Relaxed structures: amorphous Zr71Nb19Ta10 oxide

A learned potential made each cell by melting and quenching, and DFT then relaxed it at 0 K.

A cell of the glass, with its volume free (Nb6O71Ta4Zr23), relaxed in r2SCAN+rVV10:
104
Lattice="10.9181 0 0 0 10.9181 0 0 0 10.9181" pbc="T T T"
O 0.003 9.906 0.105
O 1.161 6.081 0.162
O 4.85 7.635 0.268
Zr 2.002 10.287 0.483
O 10.046 3.767 0.644
Zr 3.104 6.558 0.633
O 7.44 7.787 0.737
Zr 8 3.785 0.842
O 3.814 4.727 0.769
Zr 3.548 2.785 0.925
O 5.168 1.526 1.028
O 10.226 7.558 1.008
Zr 9.003 9.338 0.99
O 7.614 1.919 1.492
Zr 0.289 2.221 1.493
Zr 10.658 5.546 1.52
Zr 5.618 9.281 1.46
O 3.778 10.069 1.515
O 2.158 1.267 1.645
O 8.629 5.618 1.742
O 7.309 10.271 1.671
O 6.407 4.282 2.03
O 0.897 3.885 2.539
Zr 6.83 6.201 2.48
O 3.155 7.169 2.482
O 1.51 9.778 2.643
O 10.212 0.86 2.656
Zr 6.09 2.037 2.885
O 5.736 8.023 3.087
O 9.539 8.976 3.098
O 4.281 2.907 3.152
O 8.761 3.454 3.337
Nb 2.969 10.579 3.323
O 5.413 0.004 3.394
O 10.856 6.061 3.583
O 8.013 6.677 4.039
Zr 9.696 10.74 4.243
O 3.029 5.322 4.324
O 5.576 5.688 4.262
Zr 3.982 7.126 4.296
Nb 9.873 7.49 4.326
O 2.186 0.875 4.412
Zr 1.267 4.413 4.522
O 3.756 9.269 4.472
O 6.456 2.834 4.724
O 7.785 9.647 4.746
Nb 5.977 9.605 4.786
Nb 8.74 3.115 5.071
Zr 4.612 3.877 5.122
O 0.383 8.369 5.077
O 8.439 1.12 5.228
O 10.716 2.801 5.223
O 2.491 3.126 5.436
O 5.746 7.902 5.727
O 0.122 10.759 5.732
O 8.958 4.802 5.896
Zr 7.161 6.364 5.916
O 5.784 0.009 6.119
O 9.21 7.319 6.144
Zr 1.31 1.58 6.164
O 2.733 7.629 6.181
O 0.895 5.414 6.308
O 6.266 4.728 6.542
Zr 1.34 9.246 6.683
O 3.778 5.078 6.758
O 2.489 10.893 6.865
Ta 7.273 0.874 7.036
O 4.602 2.558 7.046
O 7.862 2.662 7.204
Zr 10.122 5.79 7.481
Ta 2.457 6.245 7.485
O 8.556 10.711 7.733
O 10.893 1.451 7.941
O 7.997 5.991 7.941
O 2.243 2.281 8.017
O 0.807 7.147 8.083
O 4.283 9.576 8.086
Zr 3.896 0.65 8.281
Nb 3.851 3.7 8.382
Zr 7.081 4.196 8.441
O 10.39 4.028 8.483
O 0.445 9.511 8.46
O 6.127 0.878 8.578
O 2.154 4.648 8.726
O 6.567 7.808 8.744
O 3.588 7.011 8.872
O 5.267 4.7 9.031
Ta 0.749 2.848 9.176
Zr 10.062 10.904 9.166
Ta 4.918 8.402 9.348
O 9.81 6.34 9.517
O 2.727 0.215 9.799
O 4.144 2.409 9.75
Nb 8.026 7.054 9.822
O 9.118 8.677 9.816
O 7.387 2.794 9.98
Zr 0.288 7.876 10.107
O 10.819 1.536 10.408
O 7.457 5.318 10.35
O 5.637 9.95 10.383
O 8.55 0.073 10.55
Zr 6.752 0.944 10.688
O 2.224 8.409 10.681
O 1.701 3.118 10.856

A cell of the glass, with its volume free (Nb6O66Ta2Zr23), relaxed in r2SCAN+rVV10:
97
Lattice="10.5524 0 0 0 10.5524 0 0 0 10.5524" pbc="T T T"
O 3.949 7.192 0.228
Zr 3.62 9.103 0.269
O 5.529 4.465 0.445
Nb 0.147 6.253 0.512
O 7.986 10.5 0.568
O 3.529 1.929 0.737
O 10.55 0.406 0.809
O 7.842 3.455 0.797
Ta 7.385 5.263 0.756
O 5.54 9.651 0.912
Zr 2.079 3.526 0.966
Zr 9.02 1.769 1.486
Zr 5.367 2.628 1.555
O 0.966 7.7 1.635
Zr 10.114 9.225 1.905
O 2.763 9.962 2.011
O 0.523 2.761 2.077
O 3.645 4.027 2.119
O 1.268 5.339 2.067
O 6.472 6.206 2.199
O 6.909 1.452 2.345
O 9.06 5.598 2.255
O 8.386 8.281 2.298
Zr 7.092 9.923 2.798
O 9.056 0.164 2.874
O 3.8 7.077 3.049
O 6.187 3.79 3.116
O 8.894 2.898 3.246
Zr 4.755 5.219 3.233
Zr 10.372 4.291 3.3
O 4.474 1.76 3.393
O 5.022 9.77 3.417
Zr 1.73 7.169 3.498
Nb 3.414 0.247 3.551
Zr 7.806 6.694 3.79
O 0.497 8.77 3.835
Zr 7.292 2.471 4.35
O 6.842 8.434 4.282
O 0.748 5.84 4.597
Zr 4.807 8.106 4.636
O 7.033 0.478 4.753
O 2.41 1.469 4.876
O 3.731 4.367 4.868
O 5.823 6.196 4.863
O 3.158 9.511 4.994
O 8.141 4.915 5.052
O 9.264 7.277 5.054
O 0 3.641 5.234
O 10.235 0.361 5.406
O 3 7.116 5.385
O 5.915 3.187 5.743
Zr 0.681 1.928 5.895
Zr 10.124 9.022 5.864
Zr 3.986 2.448 5.983
O 8.412 2.277 6.27
Zr 9.795 5.664 6.304
O 4.684 0.588 6.371
Zr 2.917 5.458 6.362
Zr 6.457 5.01 6.567
O 5.151 8.746 6.584
Zr 6.706 10.234 6.592
O 8.288 9.142 6.71
O 2.277 3.351 6.841
O 1.463 9.002 6.766
Nb 3.342 9.623 7.04
O 1.182 5.607 7.332
O 7.845 6.253 7.278
O 4.643 5.566 7.523
O 10.026 7.423 7.609
O 2.564 0.678 7.826
O 0.119 2.045 7.853
O 9.613 4.277 7.901
Nb 8.412 2.592 8.07
O 4.438 2.708 8.056
O 7.215 0.877 8.24
O 7.04 3.783 8.192
O 3.146 8.264 8.412
O 10.264 9.996 8.383
Zr 0.999 3.935 8.541
Zr 1.029 8.281 8.721
Zr 8.255 7.472 8.837
O 6.856 8.931 8.939
O 4.455 10.315 9.199
Ta 3.76 1.598 9.311
Nb 0.395 0.726 9.479
O 1.799 2.193 9.684
Zr 4.556 5.699 9.669
O 9.317 1.89 9.823
O 2.951 4.435 9.751
O 6.601 6.337 9.786
O 1.398 6.571 9.775
O 1.78 9.818 9.994
Nb 6.559 10.482 9.98
O 5.683 1.691 10.228
O 8.907 5.921 10.229
O 9.923 8.115 10.309
O 0.383 4.347 10.466

A cell of the glass, with its volume free (Nb6O69Ta4Zr22), relaxed in r2SCAN+rVV10:
101
Lattice="10.827 0 0 0 10.827 0 0 0 10.827" pbc="T T T"
O 5.388 0.051 0.143
O 4.142 8.753 0.241
O 9.205 0.199 0.545
O 0.103 2.081 0.466
O 5.754 2.512 0.475
O 0.963 4.805 0.481
O 4.693 4.958 0.477
O 6.211 7.134 0.532
O 8.246 2.843 0.61
Zr 6.981 4.533 0.612
Nb 4.238 6.847 0.641
O 2.469 0.711 0.751
O 9.144 7.96 1.018
Zr 7.14 0.868 1.084
Zr 10.203 6.078 1.188
O 7.036 9.51 1.203
O 2.89 3.286 1.265
Zr 3.782 10.292 1.548
Zr 0.437 0.264 1.671
Ta 0.937 3.403 1.939
Nb 4.584 2.852 2.07
Nb 7.468 7.88 2.126
O 7.967 5.91 2.156
O 3.384 6.917 2.267
O 4.953 1.028 2.425
O 10.204 4.35 2.448
O 1.855 9.631 2.425
O 6.03 4.037 2.505
O 7.687 1.075 2.93
O 0.976 1.763 2.874
O 0.053 6.834 3.039
O 10.177 10.057 3.081
O 5.985 7.09 3.224
O 4.512 9.263 3.205
O 1.606 4.333 3.552
Zr 0.71 8.671 3.746
O 8.032 8.672 3.686
O 3.971 2.804 3.889
Nb 4.196 7.629 3.986
Zr 6.771 5.248 4.089
Zr 8.468 10.663 4.224
O 8.623 4.556 4.369
Zr 10.627 5.212 4.534
O 4.403 5.657 4.465
O 2.411 7.956 4.699
O 9.65 1.334 4.91
Zr 3.076 4.347 5.08
O 6.413 3.425 5.253
Zr 5.025 1.592 5.435
O 0.89 9.913 5.401
O 6.881 0.498 5.468
O 10.03 7.134 5.564
Zr 8.431 2.873 5.689
O 6.923 6.377 5.722
O 3.809 0.127 5.787
O 1.418 5.094 5.949
O 4.582 8.228 5.914
O 10.066 3.993 6.164
O 9.186 9.9 6.326
O 3.995 3.148 6.407
Zr 2.607 9.468 6.424
O 1.064 2.17 6.639
Zr 10.747 0.58 6.688
O 7.205 8.745 6.793
Nb 9.123 8.016 6.918
Ta 5.834 7.321 7.006
O 4.832 5.667 7.181
O 8.809 1.526 7.255
O 7.75 4.051 7.324
O 5.951 1.793 7.431
Zr 7.417 0.009 7.499
Zr 0.716 3.842 7.623
Zr 5.658 3.946 7.558
O 1.526 10.531 7.749
O 2.255 7.933 7.821
O 8.078 6.747 8.012
O 10.51 5.752 8.264
O 10.421 8.331 8.279
O 2.106 5.16 8.434
O 5.739 10.307 8.486
Nb 8.619 5.051 8.7
O 5.475 7.616 8.838
O 10.373 0.655 8.929
Ta 1.233 6.852 8.891
O 9.795 3.41 8.982
O 3.509 0.62 9.052
O 4.425 3.344 9.112
O 8.074 9.376 9.232
O 1.706 2.817 9.296
Zr 5.205 1.401 9.374
O 6.767 4.626 9.414
Zr 1.659 0.765 9.576
O 7.523 1.193 9.617
Ta 9.327 1.859 10.052
Zr 2.905 4.281 10.125
Zr 6.13 9.07 10.051
Zr 9.825 9.11 10.243
O 2.82 6.49 10.253
O 0.304 7.335 10.521
O 8.8 5.385 10.611
O 0.712 10.018 10.695

A cell of the glass, with its volume free (Nb7O71Ta3Zr23), relaxed in r2SCAN+rVV10:
104
Lattice="10.9979 0 0 0 10.9979 0 0 0 10.9979" pbc="T T T"
O 4.153 8.059 0.21
O 6.855 9.701 0.154
Nb 1.471 5.759 0.468
O 7.293 5.893 0.56
O 10.449 6.309 0.604
O 1.013 0.628 0.688
O 9.061 3.524 0.683
Zr 3.045 0.055 0.822
O 9.422 9.325 0.804
Zr 8.45 0.231 0.914
Zr 6.95 3.507 1.137
O 0.491 4.131 1.107
O 3.113 4.743 1.106
Zr 7.762 7.981 1.109
O 2.81 2.049 1.385
O 4.914 0.186 1.902
Ta 9.664 4.906 1.971
O 2.243 6.738 1.985
O 7.139 1.615 2.06
Zr 0.72 2.236 2.076
O 2.715 9.643 2.131
O 6.1 7.674 2.221
Zr 3.922 8.07 2.184
O 9.885 0.819 2.279
O 5.502 4.544 2.305
O 8.561 6.807 2.666
O 7.559 10.123 2.666
O 7.908 4.483 2.784
Nb 6.159 0.22 3.175
O 10.245 3.429 3.202
Zr 3.26 4.949 3.162
O 10.856 5.84 3.232
Nb 6.47 5.938 3.192
O 1.801 3.491 3.373
O 4.461 6.527 3.514
O 10.222 9.154 3.515
O 0.801 1.122 3.817
O 4.952 9.562 3.877
Nb 10.211 10.955 3.988
Zr 9.969 7.324 4.253
O 3.505 1.281 4.489
O 4.359 3.858 4.523
Zr 0.455 4.245 4.702
O 1.925 5.647 4.747
O 6.21 1.34 4.922
O 6.396 5.712 4.998
O 8.91 0.721 5.07
O 8.202 7.848 5.123
O 3.388 7.853 5.427
Ta 4.673 2.386 5.52
O 0.486 10.401 5.471
Zr 1.868 0.963 5.638
O 9.751 5.43 5.593
Nb 4.671 9.163 5.676
O 6.548 9.977 5.887
O 0.13 7.562 6.002
O 1.039 2.823 6.107
O 3.597 10.494 6.422
Zr 2.192 6.706 6.583
O 5.77 7.763 6.647
Zr 7.659 0.538 6.706
Nb 7.642 8.473 6.732
O 5.741 3.519 6.781
O 3.263 4.859 6.799
Zr 5.17 5.623 6.809
O 9.128 9.774 6.774
O 3.298 2.016 6.941
Zr 0.195 9.397 7.281
O 0.794 5.225 7.398
Nb 10.059 6.022 7.369
O 8.123 6.829 7.627
O 1.392 0.23 7.676
O 1.902 8.452 7.761
O 8.133 2.098 7.914
O 5.647 1.037 7.993
Zr 2.045 3.539 7.989
O 3.787 6.849 8.05
O 7.34 10.051 8.314
Zr 3.502 0.363 8.408
O 10.48 7.564 8.398
O 6.045 5.336 8.563
O 0.089 2.6 8.812
Zr 5.958 2.997 8.793
O 9.437 4.893 8.79
O 4.696 9.59 8.765
O 4.035 3.487 8.852
O 10.721 9.889 9.265
Zr 3.24 8.228 9.416
O 2.364 1.872 9.497
Zr 9.223 2.765 9.521
Zr 7.692 5.829 9.561
Zr 0.618 0.693 9.698
Ta 6.178 10.682 9.694
O 1.974 4.678 9.891
O 2.406 10.226 9.926
O 7.461 3.803 9.951
O 8.458 7.649 10.159
O 4.525 0.632 10.297
O 7.239 1.168 10.343
O 1.441 7.421 10.408
Zr 10.431 8.193 10.38
O 9.742 1.074 10.505
Zr 3.404 3.229 10.821
O 5.362 3.146 10.959

A cell of the glass, with its volume free (Nb5O66Ta3Zr23), relaxed in r2SCAN+rVV10:
97
Lattice="10.5761 0 0 0 10.5761 0 0 0 10.5761" pbc="T T T"
Zr 8.28 5.603 0.021
O 9.114 3.703 0.078
O 6.8 1.534 0.246
O 3.774 3.826 0.163
O 6.303 4.645 0.183
O 10.355 1.332 0.391
Zr 5.024 8.503 0.434
O 7.176 8.334 0.634
O 1.298 3.721 0.918
O 2.762 1.099 1.039
Zr 0.81 7.793 1.056
O 3.084 8.801 1.051
O 5.288 2.719 1.719
O 0.992 9.844 1.716
O 5.2 10.33 1.81
O 7.949 10.552 1.813
Zr 10.021 2.875 1.88
O 7.688 5.954 1.904
O 5.198 7.07 1.883
Zr 3.117 2.856 2.007
Zr 5.44 5.126 2.058
O 9.668 8.373 2.104
Ta 6.666 1.277 2.28
O 1.583 6.607 2.372
Zr 3.21 10.193 2.489
O 7.921 2.748 2.611
Zr 7.638 7.952 2.634
O 9.985 4.695 2.714
O 3.505 4.668 2.755
O 10.002 1.244 3.184
O 1.4 3.014 3.259
Nb 10.362 9.95 3.317
Zr 1.48 5.153 3.586
O 3.979 1.658 3.653
O 6.239 4.832 3.803
O 1.717 0.353 3.862
Zr 8.241 4.688 3.983
O 6.388 0.683 4.14
O 8.47 6.748 4.134
O 8.636 9.292 4.136
O 6.176 8.326 4.152
O 3.421 9.034 4.151
O 0.752 8.531 4.329
Zr 0.595 1.991 4.893
O 3.033 6.041 4.887
O 9.66 3.357 4.975
O 0.205 5.872 5.036
Zr 4.405 7.632 5.156
Nb 4.952 1.678 5.285
Zr 9.841 7.603 5.387
O 10.477 10.571 5.393
Zr 7.041 9.706 5.49
O 6.637 2.775 5.677
Zr 1.954 9.825 5.669
O 1.561 3.878 5.925
O 8.096 5.16 6.091
O 3.852 0.374 6.153
O 4.043 3.088 6.176
O 8.407 0.493 6.399
O 1.638 1.255 6.459
O 8.265 8.371 6.55
Zr 10.259 4.622 6.645
Nb 3.231 5.046 6.559
O 4.991 5.926 6.597
O 5.795 8.433 6.646
O 3.237 8.459 6.615
O 6.063 0.63 6.862
Zr 7.065 6.578 7.073
O 0.453 8.755 7.058
Nb 7.442 2.122 7.223
O 9.813 6.515 7.331
O 9.239 2.931 7.413
O 2.015 6.159 7.41
Nb 9.586 10.086 7.577
Zr 2.982 1.96 7.801
Zr 4.523 9.503 8.018
O 3.185 4.052 8.292
O 0.23 0.528 8.505
O 6.69 3.186 8.574
Zr 0.652 7.179 8.621
O 0.397 4.407 8.712
O 2.884 10.568 8.689
O 8.381 1.024 8.828
O 7.394 6.247 8.895
O 8.917 9.095 8.999
O 4.582 1.833 9.055
O 4.322 7.969 9.226
O 1.635 2.308 9.328
Zr 10.055 2.458 9.263
O 5.918 9.906 9.532
O 1.024 8.81 9.801
Ta 2.049 4.409 9.884
O 1.921 6.254 10.149
Ta 5.594 2.9 10.193
Zr 1.493 0.189 10.262
Zr 7.71 10.19 10.293
O 9.988 6.725 10.358

A cell of the glass, with its volume free (Nb7O69Ta3Zr22), relaxed in r2SCAN+rVV10:
101
Lattice="10.8522 0 0 0 10.8522 0 0 0 10.8522" pbc="T T T"
O 1.378 0.842 0.026
Nb 3.268 8.265 0.004
O 4.544 1.098 0.191
Zr 8.366 1.638 0.41
O 9.54 10.807 0.599
Zr 6.97 4.541 0.778
O 4.985 4.982 0.77
O 9.868 8.282 0.778
O 4.406 9.437 0.904
O 2.321 4.319 1.12
O 6.839 0.004 1.31
Nb 2.352 2.07 1.33
O 9.072 3.632 1.317
O 1.558 9.008 1.265
O 6.8 2.588 1.498
Zr 0.17 4.419 1.529
Zr 8.344 9.341 1.636
O 3.216 6.946 1.752
O 0.785 2.531 2.11
O 7.196 7.666 2.094
Zr 5.337 1.245 2.229
O 4.039 2.883 2.26
O 2.905 0.642 2.448
Zr 3.776 4.935 2.554
O 0.72 6.078 2.6
O 8.884 1.328 2.75
O 7.313 4.987 2.753
Zr 1.78 7.826 2.782
Zr 8.238 3.228 3.458
O 10.161 4.351 3.594
Nb 6.748 6.752 3.624
O 8.991 9.597 3.557
O 5.034 5.85 3.743
O 4.916 0.172 3.917
O 6.3 2.395 3.913
O 0.653 0.182 4.002
Nb 9.707 0.319 4.248
O 2.409 4.634 4.152
O 2.896 8.791 4.254
O 5.892 8.359 4.377
Zr 2.73 0.11 4.466
Nb 0.632 5.302 4.563
O 8.214 6.846 4.71
O 0.938 7.286 4.688
O 9.326 2.087 5.024
O 3.178 2.01 5.092
O 8.145 4.147 5.374
Zr 5.293 1.796 5.481
O 6.86 0.231 5.63
O 0.707 3.439 5.665
Nb 5.571 9.638 5.66
Ta 2.328 7.847 6.025
O 10.295 5.46 6.122
O 4.099 10.733 6.133
O 1.518 9.688 6.161
Zr 2.681 3.648 6.324
O 4.726 3.7 6.295
O 9.595 10.677 6.273
Ta 9.661 3.457 6.381
O 2.131 5.857 6.361
O 6.383 5.966 6.603
O 4.155 7.992 6.565
Zr 8.521 6.44 6.682
O 9.613 8.167 6.658
O 6.538 2.154 7.167
O 6.463 9.217 7.261
Ta 10.775 9.453 7.301
Zr 7.824 0.64 7.517
O 9.242 2.049 7.634
Zr 6.225 4.182 7.665
O 8.331 4.505 7.731
O 1.247 7.819 7.652
O 2.617 1.855 7.832
Zr 5.612 7.343 7.966
O 0.081 3.819 8.133
O 2.59 4.419 8.292
O 7.581 7.274 8.388
O 0.33 0.159 8.546
Zr 1.09 5.867 8.451
O 9.937 6.25 8.621
O 4.952 0.065 8.703
O 5.224 5.54 8.921
Zr 0.815 1.985 9.088
O 4.941 3.118 9.082
O 10.184 8.924 9.122
Nb 4.008 1.553 9.197
O 7.507 0.545 9.522
Zr 9.338 4.273 9.551
O 4.839 8.25 9.648
O 2.231 9.273 9.758
O 2.587 6.479 9.879
Zr 8.878 7.535 9.934
O 7.52 3.363 9.994
Zr 3.591 4.683 10.069
O 10.038 2.385 10.21
O 2.624 2.722 10.235
Zr 5.853 10.073 10.383
O 0.242 5.027 10.474
O 7.439 8.839 10.59
O 8.311 5.755 10.724
Zr 0.348 9.89 10.672
